Relaxed structures: amorphous SiO2/HfO2 with an oxide layer of 75% Mg and 25% Sm

Each slab has the added oxide between SiO2 below and HfO2 above. Learned potentials melted, quenched and relaxed it. DFT then relaxed only its middle, for up to 12 steps.

A slab (Hf24Mg6O105Si24Sm2), relaxed in r2SCAN:
161
Lattice="10.5 0 0 0 10.5 0 0 0 28" pbc="T T F"
O 1.267 0.123 5.084
O 0.49 7.967 5.189
O 6.557 0.323 5.279
O 2.345 2.781 5.256
O 9.202 10.196 5.325
O 3.813 0.568 5.396
O 9.549 5.747 5.577
Si 2.338 1.19 5.714
O 1.743 5.409 5.742
O 5.148 8.707 5.685
Si 0.176 9.542 5.656
O 7.135 4.186 5.902
Si 5.132 10.328 5.942
O 4.388 4.452 5.97
Si 0.481 6.482 5.975
O 7.004 6.656 5.998
Si 2.765 4.144 6.112
Si 7.849 10.387 6.21
Si 8.097 5.47 6.278
Si 6.256 7.944 6.617
Si 5.749 4.013 6.793
O 7.51 8.94 6.881
O 1.971 1.234 7.297
O 5.652 2.505 7.347
O 0.181 9.492 7.271
O 7.8 0.941 7.471
O 0.517 6.892 7.549
O 5.297 0.058 7.567
O 2.685 3.723 7.682
O 8.501 5.274 7.853
O 5.387 7.601 7.947
Si 6.307 1.23 8.119
O 5.978 4.854 8.183
Si 0.326 8.301 8.339
Si 2.272 2.344 8.427
Si 5.746 6.28 8.918
O 0.786 2.857 9.069
Si 8.76 6.274 9.12
O 9.415 7.794 9.06
O 1.41 8.65 9.465
O 3.252 1.841 9.55
O 7.208 6.585 9.595
O 6.368 1.471 9.742
O 4.427 6.06 9.831
O 9.858 5.325 9.96
Si 0.538 4.06 10.138
O 1.981 4.82 10.179
O 7.566 3.834 10.715
Mg 4.459 1.16 10.765
Si 3.214 5.633 10.814
Si 2.012 8.446 10.944
O 3.439 9.302 10.884
Si 6.96 2.444 11.037
O 2.516 6.991 11.358
O 10.473 3.482 11.524
Mg 8.869 4.86 11.741
O 5.536 2.485 11.924
O 5.457 7.638 12.035
Si 4.601 9.006 12.036
O 5.463 10.379 12.029
O 7.893 1.584 12.101
O 3.784 4.908 12.119
O 0.842 8.706 12.078
O 8.042 6.548 12.171
Mg 9.754 2.171 12.781
Si 6.713 6.929 12.915
O 0.107 6.25 13.116
O 3.617 9.124 13.313
Si 0.333 7.853 13.391
Hf 4.787 3.951 13.486
Hf 6.395 1.038 13.558
O 6.199 5.572 13.728
O 3.475 2.486 13.797
O 9.24 4.026 13.763
O 6.991 8.178 13.965
O 0.544 1.355 14.062
O 9.602 8.661 14.125
Si 10.357 5.105 14.293
O 7.99 0.182 14.4
O 6.277 2.811 14.444
O 1.31 4.426 14.617
O 1.433 7.901 14.585
Si 8.101 9.092 14.688
Si 3.97 9.586 14.793
Hf 1.887 2.424 14.913
Mg 2.531 6.236 14.937
O 5.314 10.449 14.982
O 3.999 4.858 15.24
O 2.854 0.201 15.364
Sm 7.622 4.419 15.423
Mg 1.066 9.714 15.409
O 9.714 5.794 15.592
O 3.924 8.154 15.582
O 7.949 8.851 16.289
O 0.632 2.203 16.705
O 8.147 2.551 16.848
O 7.463 6.131 16.818
Mg 9.052 7.25 16.817
O 3.089 2.613 16.931
O 10.23 9.847 16.863
O 2.364 6.074 16.988
Hf 3.933 4.531 17.196
Hf 9.572 1.147 17.288
O 2.216 9.441 17.302
Hf 3.805 0.598 17.38
Hf 3.582 7.809 17.515
O 5.812 4.024 17.564
O 5.586 1.232 17.9
O 4.724 9.335 17.989
O 4.796 6.318 18.086
Sm 6.876 9.545 18.234
O 10.447 7.493 18.254
Hf 6.957 2.568 18.469
Hf 1.499 2.608 18.555
O 0.246 4.185 18.576
Hf 6.732 5.894 18.566
Hf 0.834 9.324 18.649
Hf 1.133 5.903 18.656
O 0.247 0.884 18.891
O 8.117 0.857 18.911
O 2.845 0.951 19.046
O 2.793 4.296 19.005
O 7.724 7.639 19.045
O 7.846 4.298 19.143
O 2.376 7.73 19.156
O 1.463 2.519 20.715
O 6.709 2.525 20.72
O 1.454 6.023 20.718
O 6.706 6.019 20.705
O 1.456 9.513 20.72
O 6.709 9.514 20.713
O 3.987 2.517 20.914
O 9.235 2.521 20.908
O 3.98 6.019 20.907
O 9.233 6.021 20.917
O 3.984 9.517 20.908
O 9.235 9.522 20.921
Hf 2.872 0.767 21.199
Hf 8.122 0.771 21.204
Hf 2.87 4.268 21.198
Hf 8.119 4.271 21.198
Hf 2.866 7.768 21.202
Hf 8.121 7.77 21.199
Hf 0.206 2.521 22.297
Hf 5.455 2.518 22.303
Hf 0.204 6.02 22.306
Hf 5.457 6.018 22.29
Hf 0.207 9.52 22.307
Hf 5.455 9.515 22.296
O 1.5 0.77 22.67
O 4.309 0.766 22.727
O 6.748 0.768 22.671
O 9.56 0.777 22.732
O 1.499 4.272 22.67
O 4.308 4.27 22.724
O 6.749 4.275 22.671
O 9.557 4.269 22.727
O 1.498 7.771 22.68
O 4.308 7.768 22.723
O 6.748 7.765 22.666
O 9.557 7.771 22.732

A slab (Hf24Mg6O105Si24Sm2), relaxed in r2SCAN:
161
Lattice="10.5 0 0 0 10.5 0 0 0 29" pbc="T T F"
O 7.506 3.908 5.458
O 5.923 6.235 5.648
O 10.264 2.8 5.736
Si 8.931 3.667 6.245
Si 6.281 4.722 6.22
O 4.933 3.802 6.292
O 3.517 6.931 6.277
O 5.306 8.948 6.29
O 1.143 0.468 6.366
O 2.437 2.69 6.372
Si 5.055 7.336 6.514
O 4.754 1.205 6.584
O 9.44 5.187 6.554
Si 0.943 2.064 6.651
O 1.452 8.335 6.772
Si 3.985 2.627 6.921
O 1.377 5.684 7.097
Si 4.836 10.209 7.249
Si 2.263 7.018 7.28
Si 1.723 9.815 7.351
O 8.547 2.899 7.627
O 6.855 5.044 7.709
O 3.308 9.922 7.676
Si 10.419 5.594 7.776
O 5.298 7.05 8.101
O 0.447 2.175 8.221
O 3.798 2.827 8.525
O 10.167 6.987 8.552
O 5.816 10.239 8.554
Si 6.586 6.3 8.693
Si 9.658 3 8.806
O 7.691 7.498 8.758
O 1.031 9.946 8.773
O 2.628 7.058 8.861
O 10.247 4.505 8.958
Si 9.078 7.436 9.659
O 9.02 2.336 10.113
Si 3.693 2.36 10.059
Si 5.327 10.158 10.084
O 6.113 5.887 10.178
Si 3.085 7.819 10.234
O 4.257 8.934 10.182
O 9.602 8.863 10.268
Si 0.605 9.539 10.279
O 4.608 1.073 10.425
O 2.22 2.038 10.603
O 4.261 3.659 10.844
O 1.735 8.491 10.833
O 8.949 6.39 10.878
O 6.643 9.988 10.967
O 0.478 0.288 11.301
O 3.759 6.717 11.295
Si 8.406 2.749 11.549
O 6.839 3.203 11.459
Si 5.415 6.471 11.524
Si 1.617 1.308 11.941
Si 5.364 3.607 12.002
O 0.845 5.753 11.953
O 9.224 4.024 12.055
Si 9.78 5.586 12.083
O 6.229 7.611 12.274
O 8.334 1.467 12.57
O 5.485 5.164 12.556
Hf 7.598 10.035 12.662
O 2.613 0.451 12.833
O 1.009 2.465 12.909
Mg 2.451 5.851 12.954
O 4.933 2.631 13.185
O 9.217 6.095 13.52
O 6.129 0.057 13.694
Mg 4.273 0.781 13.811
Sm 7.059 6.675 14.185
O 3.701 6.603 14.32
O 8.117 8.829 14.266
Si 1.303 3.01 14.447
O 1.886 4.558 14.431
Sm 6.863 2.537 14.457
O 3.493 9.387 14.665
Mg 1.88 10.445 14.808
Mg 10.251 5.418 15.142
Si 4.025 7.965 15.139
O 2.28 1.905 15.185
O 10.375 3.199 15.194
O 7.176 4.579 15.21
O 0.058 10.218 15.357
O 7.936 1.095 15.543
O 5.64 8.153 15.45
O 5.188 1.312 15.632
O 0.633 7.263 15.611
Hf 9.544 8.598 15.848
Hf 6.58 10.118 15.872
Mg 2.935 5.355 15.958
Mg 9.789 1.478 16.095
O 8.57 6.451 16.129
O 3.345 7.511 16.617
Si 7.743 5.123 16.674
Hf 3.751 1.839 17.035
O 8.171 9.57 17.018
O 3.315 3.815 17.073
O 2.932 10.464 17.349
O 8.753 4.067 17.361
O 6.412 5.425 17.491
Hf 1.33 7.438 17.539
O 1.534 5.518 17.686
O 5.686 9.975 17.667
O 10.188 8.502 17.816
O 9.914 1.439 18.046
Hf 4.286 8.605 18.218
O 5.1 2.023 18.438
O 2.315 2.03 18.73
Hf 2.244 4.008 18.9
O 2.369 8.444 18.863
Hf 9.12 10.211 18.885
Hf 9.059 3.118 19.11
O 5.135 7.154 19.094
Hf 2.183 0.096 19.3
O 7.809 1.511 19.295
Hf 6.037 0.607 19.429
Hf 5.744 5.312 19.369
O 0.373 3.87 19.71
O 7.471 4.274 19.806
O 4.006 4.414 19.767
O 7.445 9.564 19.807
O 0.4 9.946 19.829
O 4.133 9.965 19.803
O 2.243 0.405 21.473
O 5.744 0.409 21.473
O 9.244 0.404 21.474
O 2.242 5.652 21.457
O 5.74 5.656 21.456
O 9.246 5.653 21.46
O 2.243 3.123 21.657
O 5.745 3.128 21.66
O 9.247 3.123 21.655
O 2.243 8.378 21.664
O 5.745 8.381 21.667
O 9.243 8.377 21.664
Hf 0.495 4.24 21.939
Hf 3.993 4.239 21.938
Hf 7.497 4.239 21.936
Hf 0.493 9.492 21.956
Hf 3.993 9.492 21.955
Hf 7.495 9.493 21.957
Hf 2.242 6.898 23.046
Hf 5.743 6.899 23.046
Hf 9.243 6.901 23.047
Hf 2.244 1.655 23.055
Hf 5.745 1.657 23.055
Hf 9.246 1.657 23.054
O 0.497 0.358 23.431
O 3.995 0.357 23.43
O 7.495 0.36 23.432
O 0.497 5.603 23.416
O 3.992 5.602 23.414
O 7.492 5.605 23.41
O 0.494 2.802 23.473
O 3.993 2.8 23.471
O 7.497 2.802 23.47
O 0.491 8.045 23.477
O 3.992 8.043 23.475
O 7.494 8.045 23.479

A slab (Hf24Mg6O105Si24Sm2), relaxed in r2SCAN:
161
Lattice="10.5 0 0 0 10.5 0 0 0 28" pbc="T T F"
O 0.204 5.249 5.039
O 2.096 7.242 5.172
O 9.776 2.42 5.294
O 7.091 1.838 5.44
O 10 7.893 5.395
O 7.37 8.236 5.377
O 4.869 7.239 5.508
O 8.949 10.359 5.503
Si 0.604 6.722 5.66
Si 8.625 1.405 5.926
Si 10.411 3.842 5.876
O 4.255 3.054 6.044
Si 3.409 7.758 6.017
Si 8.78 8.806 5.976
O 3.461 9.398 6.042
Si 6.324 7.329 6.23
Si 5.748 2.313 6.327
O 7.015 5.874 6.419
O 1.421 3.504 6.459
O 5.224 0.851 6.848
O 9.135 4.276 6.789
O 2.651 1.291 7.035
Si 2.862 2.906 6.966
Si 3.783 0.12 7.073
O 6.499 3.457 7.199
Si 7.624 4.631 7.243
O 0.657 6.54 7.277
O 3.221 7.095 7.495
O 8.755 1.414 7.569
O 8.639 8.682 7.625
O 6.136 8.044 7.694
Si 1.826 6.92 8.319
O 3.176 3.6 8.424
O 3.758 9.966 8.534
Si 7.291 8.768 8.584
O 7.843 4.937 8.807
O 7.026 10.352 8.832
Si 8.471 0.672 8.962
O 1.219 8.263 9.216
O 9.792 10.261 9.259
O 2.06 5.823 9.499
Si 2.281 4.136 9.676
O 7.61 7.665 9.747
O 1.816 0.38 9.795
O 0.875 3.459 9.816
Si 0.697 9.748 9.818
Si 3.421 0.044 10.04
Si 7.998 6.07 9.992
O 8.196 1.558 10.258
O 4.129 1.456 10.484
O 9.523 5.912 10.451
O 3.298 3.957 10.938
Mg 10.138 4.129 11.064
O 6.96 5.518 11.122
O 3.61 9.431 11.158
O 0.433 9.477 11.434
Si 4.158 2.72 11.523
Sm 0.789 7.033 11.517
O 5.685 3.236 11.734
Si 8.383 1.732 11.86
O 8.378 3.396 11.863
Si 6.906 4.231 12.091
O 9.919 1.287 12.188
O 0.902 4.945 12.368
Si 0.239 0.003 12.727
O 7.345 1.1 12.871
O 3.535 2.269 12.969
O 9.655 7.053 12.996
O 1.693 0.551 13.322
O 1.817 7.835 13.286
Sm 3.423 9.254 13.355
O 7.039 4.688 13.599
O 7.066 7.394 13.734
Si 1.232 4.691 13.927
O 10.055 9.695 13.916
Si 2.307 1.987 14.011
O 1.08 3.046 14.01
Hf 8.478 6.118 14.188
O 5.421 9.975 14.332
O 2.703 5.059 14.476
Mg 0.329 7.75 14.511
Hf 6.788 0.917 14.827
O 4.21 7.604 14.803
O 0.188 5.53 14.862
O 6.082 2.736 15.115
Hf 6.083 8.214 15.095
O 8.706 1.397 15.383
O 2.753 1.794 15.528
O 7.683 9.597 15.617
O 5.784 5.553 15.699
Si 6.631 4.101 15.752
O 8.262 4.419 15.768
Hf 3.784 5.901 15.898
O 9.034 7.13 15.867
Hf 9.769 10.228 15.881
O 0.922 8.885 16.118
Mg 9.303 2.797 16.581
O 0.441 1.121 16.862
O 0.42 3.914 16.992
Hf 10.068 5.764 17.044
O 5.983 0.467 17.099
O 3.405 4.318 17.245
O 6.323 7.8 17.165
Hf 1.969 2.661 17.281
O 6.388 3.952 17.398
O 3.388 7.106 17.423
Mg 6.927 5.955 17.699
Hf 7.203 9.532 17.665
Hf 1.82 8.437 17.845
O 9.134 9.855 17.803
O 0.807 6.747 18.147
O 3.576 2.136 18.422
O 8.848 2.194 18.445
O 8.668 5.462 18.373
O 3.546 9.502 18.417
Hf 4.861 3.875 18.7
Hf 4.722 0.565 18.762
Hf 10.232 0.819 18.837
Mg 4.756 7.726 18.808
O 1.067 2.262 19.188
O 5.643 5.798 19.176
O 0.88 9.552 19.224
O 6.082 9.421 19.299
O 5.941 2.3 19.35
Mg 8.589 3.842 19.392
O 4.743 0.605 20.891
O 9.995 0.606 20.89
O 4.743 4.105 20.893
O 9.994 4.104 20.887
O 4.744 7.604 20.889
O 9.993 7.61 20.889
O 2.022 0.609 21.084
O 7.272 0.602 21.09
O 2.022 4.108 21.086
O 7.27 4.101 21.086
O 2.021 7.61 21.082
O 7.271 7.606 21.088
Hf 0.908 2.358 21.373
Hf 6.156 2.352 21.376
Hf 0.907 5.859 21.37
Hf 6.157 5.853 21.375
Hf 0.905 9.359 21.371
Hf 6.157 9.354 21.376
Hf 3.491 0.606 22.476
Hf 8.745 0.604 22.478
Hf 3.493 4.107 22.477
Hf 8.744 4.103 22.473
Hf 3.491 7.607 22.473
Hf 8.744 7.607 22.476
O 4.788 2.354 22.85
O 10.039 2.358 22.846
O 4.79 5.859 22.849
O 10.04 5.859 22.843
O 4.782 9.354 22.843
O 10.035 9.359 22.845
O 2.346 2.358 22.902
O 7.597 2.355 22.903
O 2.347 5.859 22.897
O 7.599 5.853 22.898
O 2.341 9.358 22.901
O 7.593 9.355 22.909

A slab (Hf24Mg6O105Si24Sm2), relaxed in r2SCAN:
161
Lattice="10.5 0 0 0 10.5 0 0 0 28" pbc="T T F"
O 7.592 0.254 5.102
O 5.003 0.852 5.093
O 8.409 8.034 5.107
O 10.147 10.115 5.328
O 2.281 0.068 5.379
O 4.732 4.597 5.542
O 7.334 5.437 5.479
O 6.743 2.852 5.648
Si 8.635 9.6 5.63
Si 6.46 1.243 5.762
O 3.147 2.494 5.846
O 2.041 4.934 5.816
Si 3.574 0.929 5.891
O 9.927 5.965 5.912
Si 8.407 6.592 5.938
Si 6.264 4.363 6.097
Si 3.355 4.049 6.231
Si 0.918 10.482 6.277
Si 0.693 5.272 6.683
O 0.814 1.424 6.999
O 8.428 9.501 7.239
O 0.218 3.897 7.348
O 3.861 0.274 7.366
O 6.341 0.931 7.355
O 7.872 6.981 7.43
O 5.873 8.886 7.546
O 0.94 9.397 7.481
O 6.105 4.55 7.729
O 3.555 4.084 7.856
O 1.153 6.205 7.911
Si 7.405 8.448 7.934
Si 5.293 10.36 8.007
Si 0.314 2.493 8.089
O 9.287 2.164 8.482
Si 4.897 4.13 8.77
Si 0.337 9.475 9.05
O 1.401 2.38 9.304
O 10.301 7.975 9.274
Si 0.838 6.731 9.376
O 5.281 2.728 9.494
O 7.402 8.343 9.546
O 5.257 10.377 9.577
O 9.683 10.497 9.642
O 4.699 5.229 9.936
O 2.372 7.24 9.906
Si 9.092 1.496 9.954
O 1.546 9.661 10.126
O 7.59 1.764 10.507
O 0.319 5.707 10.453
Si 1.289 2.442 10.938
Si 6.1 2.385 10.867
O 10.091 2.287 11.023
Si 2.413 8.557 10.954
Si 7.225 8.009 11.13
Si 5.122 10.168 11.161
Si 5.396 5.327 11.416
O 6.479 6.54 11.386
O 3.754 9.337 11.393
Mg 2.264 5.727 11.522
O 6.152 3.845 11.647
O 1.587 3.87 11.567
O 5.312 1.211 11.694
Mg 10.108 4.395 11.743
O 6.278 9.21 11.745
O 2.083 1.316 11.771
O 8.581 8.065 11.918
O 1.856 7.737 12.232
O 4.167 5.607 12.435
Sm 10.334 8.155 13.21
O 10.267 5.779 13.262
Si 1.974 1.019 13.401
O 9.195 3.432 13.442
O 0.99 10.243 13.577
O 1.533 2.49 13.987
O 3.284 0.576 14.262
Si 9.773 4.652 14.291
Mg 3.956 6.034 14.371
O 6.607 1.193 14.649
O 3.648 7.896 14.876
O 8.449 8.24 14.911
Mg 2.274 9.308 14.902
Mg 7.947 2.665 15.061
Hf 7.634 10.121 15.228
Si 1.782 3.364 15.321
O 3.127 4.314 15.264
Mg 7.407 6.536 15.34
O 0.645 8.136 15.337
O 0.46 4.394 15.439
O 8.591 4.971 15.359
O 9.13 0.95 15.498
O 5.543 6.12 15.718
Sm 4.769 1.148 16.003
O 5.916 9.51 16.17
O 6.305 3.258 16.478
O 1.512 2.367 16.572
Hf 4.412 8.114 16.647
Hf 9.818 8.174 16.725
O 3.203 9.751 16.859
Hf 4.678 4.592 17.016
O 8.307 6.616 17.11
O 8.361 9.795 17.149
O 8.864 2.932 17.234
O 3.472 6.339 17.228
O 3.89 2.825 17.341
Hf 9.674 4.887 17.375
Hf 9.776 1.002 17.484
O 0.361 9.671 17.576
O 0.299 6.699 17.692
O 6.119 1.081 18.134
O 0.864 4.392 18.33
Hf 7.108 2.881 18.354
O 5.838 8.06 18.369
Hf 2.22 2.783 18.517
O 6.002 4.778 18.536
Hf 2.046 6.208 18.626
Hf 6.991 9.817 18.637
Hf 2.087 10.027 18.6
Hf 7.127 6.524 18.728
O 0.797 1.286 18.76
O 8.509 4.77 19.036
O 3.284 1.045 19.127
O 8.453 1.079 19.054
O 3.26 4.605 19.096
O 2.819 8.136 19.053
O 8.345 8.18 19.178
O 2.003 2.883 20.725
O 7.252 2.886 20.736
O 2 6.387 20.73
O 7.248 6.388 20.742
O 1.999 9.878 20.725
O 7.246 9.882 20.738
O 4.532 2.882 20.927
O 9.779 2.884 20.931
O 4.53 6.382 20.923
O 9.777 6.384 20.93
O 4.528 9.88 20.932
O 9.775 9.879 20.934
Hf 3.418 1.13 21.209
Hf 8.667 1.131 21.22
Hf 3.417 4.631 21.208
Hf 8.664 4.632 21.223
Hf 3.413 8.13 21.211
Hf 8.661 8.132 21.225
Hf 0.757 2.88 22.314
Hf 6.002 2.88 22.32
Hf 0.751 6.38 22.316
Hf 5.996 6.381 22.323
Hf 0.755 9.878 22.315
Hf 6 9.88 22.323
O 2.05 1.128 22.679
O 4.855 1.132 22.742
O 7.297 1.133 22.691
O 10.11 1.132 22.743
O 2.05 4.627 22.683
O 4.853 4.634 22.74
O 7.296 4.628 22.698
O 10.109 4.634 22.745
O 2.05 8.133 22.689
O 4.853 8.128 22.742
O 7.296 8.136 22.703
O 10.107 8.128 22.747

A slab (Hf24Mg6O105Si24Sm2), relaxed in r2SCAN:
161
Lattice="10.5 0 0 0 10.5 0 0 0 29" pbc="T T F"
O 1.678 7.81 5.435
O 2.26 10.498 5.668
O 1.025 2.388 5.877
O 1.518 5.007 5.933
O 9.948 6.637 5.9
O 4.038 8.484 6.087
O 7.526 5.428 6.206
Si 1.042 6.544 6.216
Si 2.509 8.99 6.193
Si 2.102 1.363 6.543
O 3.497 2.172 6.533
O 5.747 3.474 6.608
O 9.637 4.157 6.626
O 5.216 6.1 6.568
O 5.687 0.768 6.693
Si 0.705 3.779 6.652
Si 9.001 5.64 6.754
Si 4.978 2.168 7.147
Si 6.244 4.941 7.053
Si 4.938 7.596 7.095
O 6.199 8.6 7.368
O 2.074 9.091 7.746
O 1.365 6.654 7.815
Si 6.011 10.142 7.834
O 1.629 1.094 8.091
O 8.922 6.267 8.246
O 0.963 3.523 8.255
O 7.383 0.137 8.502
O 4.189 7.248 8.464
O 9.574 1.588 8.551
O 6.573 4.87 8.661
Si 1.471 7.997 8.741
O 4.911 2.234 8.79
Si 0.591 2.062 8.895
O 4.709 10.22 8.86
O 10.448 8.305 9.168
Si 8.236 1.189 9.37
O 7.366 2.53 9.443
Si 9.226 7.268 9.487
Si 4.651 1.014 9.803
O 7.746 7.894 9.827
Si 7.288 4.052 9.886
Si 4.019 7.494 10.033
O 2.444 7.919 10.075
O 8.802 4.379 10.35
O 0.591 1.847 10.558
O 5.247 8.437 10.629
O 8.471 0.56 10.805
O 4.278 6.099 10.815
O 3.428 1.002 10.881
O 9.743 6.64 10.877
O 5.784 0.996 10.993
O 6.293 4.345 11.136
Si 6.769 8.093 11.091
Si 9.795 5.121 11.436
O 0.757 4.558 11.656
Si 5.457 5.554 11.774
Si 4.568 1.106 12.11
O 6.527 6.792 12.106
Si 0.282 1.589 12.164
O 7.574 9.014 12.165
Si 8.343 0 12.301
O 9.998 0.147 12.639
O 4.465 2.621 12.657
O 9.634 2.583 12.87
O 8.988 5.106 12.899
O 1.615 1.803 13.045
Mg 1.851 3.857 13.092
O 4.75 5.122 13.137
O 4.677 0.034 13.252
O 7.527 0.646 13.502
Si 9.521 3.907 13.849
Si 4.698 3.665 13.875
Mg 7.252 7.78 14.027
O 0.504 4.149 14.494
O 3.246 3.578 14.629
O 6.004 3.396 14.727
O 8.761 8.836 14.717
Mg 2.626 1.55 14.817
Hf 5.912 0.159 14.942
Sm 9.449 0.402 15.219
O 5.821 8.673 15.242
O 8.735 3.667 15.263
O 7.493 6.514 15.595
O 4.343 1.072 15.654
O 1.031 1.695 15.994
O 4.957 5.544 16.015
O 7.481 0.86 16.062
Hf 6.866 4.576 16.142
O 0.132 6.821 16.154
Hf 0.201 3.49 16.442
Mg 3.573 4.258 16.491
Hf 8.97 7.823 16.463
Hf 5.677 7.308 16.89
O 9.752 9.696 17.127
O 1.8 4.604 17.263
Mg 4.176 1.167 17.597
O 6.669 3.144 17.563
O 9.596 2.016 17.66
O 2.64 0.014 17.788
O 9.703 4.583 17.795
O 7.175 8.367 17.763
O 6.511 5.673 17.911
O 5.896 0.384 18.035
Mg 0.945 0.977 18.048
O 3.745 3 18.027
Hf 0.604 6.251 18.001
Hf 7.669 1.356 18.061
O 9.377 7.094 18.396
O 4.568 8.172 18.361
O 1.502 7.806 18.826
O 1.039 2.612 19.259
Sm 9.801 8.999 19.32
Hf 2.766 9.28 19.269
Hf 6.097 9.362 19.272
Hf 2.603 3.884 19.4
Hf 6.415 4.262 19.353
Hf 9.647 3.546 19.503
O 7.864 2.603 19.668
O 7.908 10.357 19.68
O 0.974 5.144 19.842
O 1.046 10.343 19.844
O 4.466 4.88 19.882
O 8.099 5.086 19.98
O 4.427 10.306 19.969
O 2.734 3.907 21.538
O 6.236 3.907 21.54
O 9.736 3.909 21.541
O 2.736 9.157 21.527
O 6.233 9.159 21.528
O 9.736 9.162 21.526
O 2.735 1.183 21.722
O 6.235 1.184 21.725
O 9.735 1.188 21.723
O 2.736 6.431 21.733
O 6.236 6.432 21.731
O 9.736 6.434 21.721
Hf 0.984 0.069 22.009
Hf 4.484 0.067 22.008
Hf 7.985 0.07 22.008
Hf 0.985 5.317 22.022
Hf 4.485 5.317 22.023
Hf 7.986 5.316 22.023
Hf 2.735 2.649 23.118
Hf 6.235 2.649 23.12
Hf 9.736 2.65 23.121
Hf 2.736 7.905 23.114
Hf 6.237 7.906 23.114
Hf 9.736 7.904 23.108
O 0.985 1.5 23.54
O 4.484 1.501 23.538
O 7.985 1.5 23.542
O 0.986 3.943 23.494
O 4.484 3.942 23.492
O 7.984 3.942 23.496
O 0.981 6.755 23.544
O 4.486 6.756 23.547
O 7.989 6.756 23.544
O 0.984 9.195 23.48
O 4.483 9.196 23.481
O 7.982 9.195 23.477

A slab (Hf24Mg6O105Si24Sm2), relaxed in r2SCAN:
161
Lattice="10.5 0 0 0 10.5 0 0 0 29" pbc="T T F"
O 5.72 2.302 5.535
O 0.426 2.668 5.47
O 3.056 2.138 5.592
O 8.345 2.953 5.622
O 6.562 4.777 6.101
Si 6.883 3.196 6.23
Si 9.728 3.36 6.33
Si 4.426 1.811 6.383
Si 1.737 2.535 6.426
O 4.343 6.039 6.425
O 10.031 4.957 6.455
O 3.531 8.483 6.503
O 1.696 6.511 6.604
O 4.562 0.267 6.759
Si 3.181 6.99 7.005
Si 5.746 5.693 7.149
O 1.871 3.975 7.194
Si 0.891 5.282 7.295
O 1.403 1.349 7.502
O 6.633 6.939 7.637
Si 4.098 9.515 7.626
O 4.299 2.592 7.806
O 6.863 2.815 7.825
O 9.836 2.84 7.885
O 9.449 0.381 8.359
Si 0.095 1.511 8.457
O 5.412 4.876 8.511
O 5.341 8.984 8.515
Si 5.512 3.273 8.625
O 3.284 7.019 8.639
O 7.892 8.933 8.687
O 0.522 5.616 8.834
Si 6.588 8.017 8.841
O 2.936 9.624 8.777
Si 8.591 10.106 9.536
Si 2.944 8.257 9.683
O 0.58 1.776 9.969
O 1.251 7.894 10.091
O 5.257 2.921 10.193
O 6.601 7.278 10.239
O 7.565 0.495 10.325
Si 0.937 6.191 10.251
O 9.609 9.357 10.644
O 2.291 5.55 10.833
O 2.999 1.798 11.108
O 10.083 6.137 11.084
O 3.619 8.276 11.081
Si 1.455 1.381 11.263
Si 0.502 8.969 11.299
O 1.492 10.252 11.364
Si 4.324 2.646 11.521
O 4.991 5.91 11.688
Si 6.399 6.68 11.702
Mg 6.915 0.992 11.985
O 9.3 3.761 12.021
Si 3.455 5.518 12.022
O 7.684 5.782 12.12
O 3.681 3.93 12.313
Si 9.245 5.37 12.259
O 5.312 1.939 12.576
O 0.685 1.999 12.554
O 6.377 7.899 12.738
O 0.783 8.227 12.678
Mg 2.932 8.518 12.869
O 8.587 1.444 13.022
Si 9.756 2.61 13.078
O 2.831 6.413 13.202
O 10.053 5.718 13.603
O 4.442 9.562 13.662
O 7.014 10.157 13.743
Si 5.934 8.918 13.874
Hf 1.078 6.769 14.423
Si 8.116 0.689 14.481
O 9.803 3.154 14.59
Sm 4.991 2.74 14.868
O 2.695 2.808 15.026
O 2.202 8.354 15.002
O 9.419 10.432 14.989
O 7.269 1.796 15.249
O 6.164 4.494 15.244
Mg 1.021 3.772 15.291
O 5.681 8.201 15.297
O 2.251 0.179 15.419
O 1.795 5.536 15.737
O 10.17 7.597 15.726
Hf 3.855 9.474 15.72
Mg 7.93 3.686 15.782
Hf 0.546 9.678 15.902
Mg 5.988 6.281 16.064
O 4.507 0.862 16.365
O 8.106 5.898 16.473
Hf 2.503 1.791 16.726
Si 8.95 7.255 16.783
O 8.036 8.571 16.894
O 0.638 0.777 17.104
O 1.193 3.372 17.2
O 3.893 3.478 17.35
O 4.424 6.335 17.31
Hf 2.728 5.275 17.621
O 4.298 9.115 17.611
O 7.905 3.236 17.72
O 0.879 8.86 17.709
Mg 5.604 0.135 18.047
O 7.697 0.214 18.258
O 0.827 5.589 18.437
O 9.313 7.133 18.434
O 6.518 7.138 18.741
Sm 7.723 5.254 18.811
O 2.447 1.583 18.873
Hf 7.85 8.807 18.926
Hf 0.861 0.155 19.023
Hf 4.609 7.751 19.003
Hf 0.689 3.487 19.131
O 2.78 6.85 19.098
O 5.824 1.651 19.191
Hf 7.94 1.943 19.159
Hf 4.386 2.947 19.24
Hf 0.88 7.521 19.224
O 9.997 1.711 19.309
O 2.614 4.148 19.628
O 5.843 4.281 19.681
O 2.239 9.348 19.747
O 5.943 9.361 19.656
O 9.721 9.397 19.694
O 9.461 4.247 19.768
O 0.77 2.857 21.309
O 4.272 2.857 21.306
O 7.78 2.855 21.309
O 0.77 8.108 21.298
O 4.271 8.109 21.299
O 7.775 8.104 21.301
O 0.77 0.135 21.493
O 4.274 0.135 21.495
O 7.773 0.132 21.49
O 0.768 5.382 21.501
O 4.269 5.381 21.502
O 7.772 5.381 21.501
Hf 2.518 4.268 21.792
Hf 6.02 4.269 21.793
Hf 9.52 4.264 21.796
Hf 2.52 9.521 21.779
Hf 6.022 9.518 21.782
Hf 9.521 9.515 21.779
Hf 0.77 1.6 22.888
Hf 4.273 1.604 22.888
Hf 7.773 1.597 22.888
Hf 0.769 6.856 22.885
Hf 4.268 6.857 22.885
Hf 7.771 6.854 22.887
O 9.519 0.448 23.309
O 2.521 0.453 23.308
O 6.025 0.453 23.311
O 2.522 2.895 23.263
O 6.02 2.895 23.262
O 9.521 2.892 23.271
O 2.518 5.707 23.316
O 6.02 5.709 23.315
O 9.518 5.705 23.318
O 2.517 8.148 23.251
O 6.017 8.149 23.257
O 9.521 8.147 23.257
